Relaxed structures: In0.125Ga0.875As0.125Sb0.875/AlAs0.375Sb0.625 on GaSb(001)

Each layer is strained to the substrate's lattice, and an alloy is one quasirandom cell.

A superlattice of the two layers (Al24As14Ga21In3Sb34), relaxed in r2SCAN:
96
Lattice="8.6394 0 0 0 8.6394 0 0 0 35.824" pbc="T T T"
Ga 4.21 0.02 0.745
Ga 0.038 4.218 0.691
Ga 4.279 4.302 0.661
In 0.119 0.087 0.772
Sb 2.165 4.287 2.241
Sb 6.475 4.291 2.184
As 2.263 0.031 2.303
Sb 6.393 0.02 2.269
Ga 2.183 6.566 3.647
Ga 2.192 2.074 3.749
Ga 6.473 6.459 3.73
Ga 6.456 2.175 3.793
Sb 0.038 6.498 5.213
Sb 4.294 6.481 5.232
Sb 0.013 2.14 5.309
Sb 4.312 2.15 5.324
Ga 4.285 4.346 6.78
Ga 0.04 4.367 6.804
Ga 0.016 8.59 6.836
Ga 4.302 8.605 6.812
Sb 6.451 4.428 8.282
Sb 6.46 8.524 8.316
Sb 2.193 4.346 8.377
Sb 2.178 8.616 8.401
Ga 2.187 2.177 9.892
In 6.462 2.16 9.892
Ga 2.261 6.466 9.978
Ga 6.349 6.473 9.974
Sb 8.628 6.416 11.378
Sb 4.231 2.144 11.548
Sb 0.096 2.232 11.474
As 4.3 6.493 11.467
Ga 4.311 4.437 12.919
Ga 0.005 4.359 12.999
Ga 4.233 8.525 13.007
In 0.091 8.607 13.087
Sb 6.461 4.349 14.512
Sb 2.179 4.367 14.482
As 2.276 8.59 14.555
Sb 6.376 8.609 14.599
Ga 2.203 2.075 15.891
Ga 2.192 6.561 15.99
Ga 6.448 2.177 16.065
Ga 6.463 6.46 16.135
Sb 0.071 2.14 17.499
Sb 4.255 2.162 17.548
Sb 0.066 6.499 17.572
Sb 4.265 6.478 17.622
Al 0.131 0.016 19.13
Al 4.202 0.031 19.128
Al 0.156 4.304 19.09
Al 4.175 4.29 19.126
Sb 6.478 0.026 20.537
Sb 6.484 4.294 20.498
As 2.175 0.022 20.586
As 2.165 4.298 20.591
Al 2.236 6.481 21.9
Al 2.17 2.16 21.967
Al 6.383 6.47 22.015
Al 6.481 2.17 22.091
As 0.03 2.163 23.358
As 4.297 2.165 23.353
Sb 0.018 6.478 23.417
As 4.284 6.476 23.353
Al 4.307 0.008 24.689
Al 4.305 4.314 24.696
Al 0.009 0.138 24.811
Al 0.012 4.183 24.819
Sb 2.197 0.044 26.302
Sb 6.441 0.042 26.312
Sb 2.199 4.278 26.31
Sb 6.44 4.28 26.318
Al 2.163 6.483 27.784
Al 6.481 6.483 27.834
Al 2.278 2.159 27.908
Al 6.347 2.158 27.95
Sb 0.024 2.162 29.369
As 4.281 2.154 29.372
Sb 0.035 6.48 29.375
Sb 4.291 6.487 29.36
Al 4.215 0.116 30.817
Al 4.219 4.206 30.79
Al 0.124 0.008 30.931
Al 0.114 4.315 30.938
As 2.21 0.036 32.314
Sb 6.449 0.035 32.305
As 2.228 4.289 32.285
Sb 6.425 4.291 32.307
Al 2.295 6.469 33.594
Al 2.193 2.179 33.692
Al 6.311 6.488 33.792
Al 6.456 2.159 33.886
As 0.056 2.23 35.044
Sb 0.04 6.404 35.032
As 4.266 2.144 35.149
As 4.242 6.496 35.17
